Relaxed point defects in Hf2Rh5Sn (Pbam)

Each is one defect in a periodic cell, named by the atoms that it adds and removes. Nearby atoms may have rearranged, and its site needn't be the most stable one. Unless it was free, the lattice is the bulk crystal's, which may come from another functional.

One interstitial H atom (HHf16Rh40Sn8), relaxed in r2SCAN with the lattice free:
65
Lattice="-5.5895 -0.0008 8.2208 -0.0025 -0.0016 -16.4433 -0.002 -11.0337 8.2206" pbc="T T T"
Hf -0.99 -1.549 -12.336
Rh -2.454 -2.721 -10.297
Hf -1.766 -7.072 -8.235
Rh -1.141 -4.247 -8.244
Hf -1.015 -1.546 -8.249
Rh -3.924 -1.253 -8.238
Rh -0.325 -8.244 -6.182
Rh -2.788 -5.504 -6.185
Rh -5.239 -2.773 -6.183
Rh -2.455 -2.718 -6.183
Rh -1.64 -9.758 -4.124
Hf -1.767 -7.07 -4.128
Rh -4.438 -6.765 -4.128
Rh -1.13 -4.244 -4.129
Hf -3.803 -3.942 -4.128
Hf -1.029 -1.55 -4.12
Rh -3.925 -1.252 -4.127
Sn -2.773 -11.005 -2.057
Rh -3.121 -8.286 -2.072
Rh -0.326 -8.237 -2.071
Sn -5.581 -5.508 -2.073
Rh -2.784 -5.506 -2.071
Rh -5.245 -2.773 -2.069
Rh -2.449 -2.721 -2.073
Rh -1.638 -9.751 -0.009
Hf -4.559 -9.457 -0.015
Hf -1.765 -7.069 -0.015
Rh -4.435 -6.773 -0.018
Rh -1.134 -4.239 -0.02
Hf -3.805 -3.954 -0.034
Hf -0.995 -1.541 -0.033
Rh -3.923 -1.254 -0.017
Rh -5.58 -11.025 2.038
Sn -2.785 -11.021 2.038
Rh -3.119 -8.289 2.041
Rh -0.323 -8.234 2.04
Sn -5.582 -5.522 2.036
Rh -2.788 -5.506 2.04
Rh -5.307 -2.805 1.998
Rh -2.393 -2.741 2.011
H -3.864 -2.293 2.775
Rh -1.642 -9.756 4.094
Hf -4.558 -9.46 4.094
Hf -1.763 -7.071 4.093
Rh -4.439 -6.772 4.096
Rh -1.128 -4.238 4.097
Hf -3.799 -3.993 4.136
Rh -3.932 -1.206 4.143
Rh -3.12 -8.291 6.15
Rh -2.783 -5.51 6.15
Rh -5.244 -2.772 6.142
Rh -5.576 -11.019 6.152
Sn -2.786 -11.02 6.151
Rh -0.325 -8.233 6.151
Sn -5.587 -5.511 6.154
Rh -1.637 -9.752 8.2
Hf -4.558 -9.455 8.207
Rh -4.434 -6.77 8.205
Hf -3.805 -3.939 8.203
Rh -5.583 -11.017 10.261
Sn -2.769 -10.998 10.256
Rh -3.118 -8.283 10.261
Sn -5.578 -5.502 10.259
Hf -4.561 -9.443 12.316
Rh -5.577 -11.016 14.368
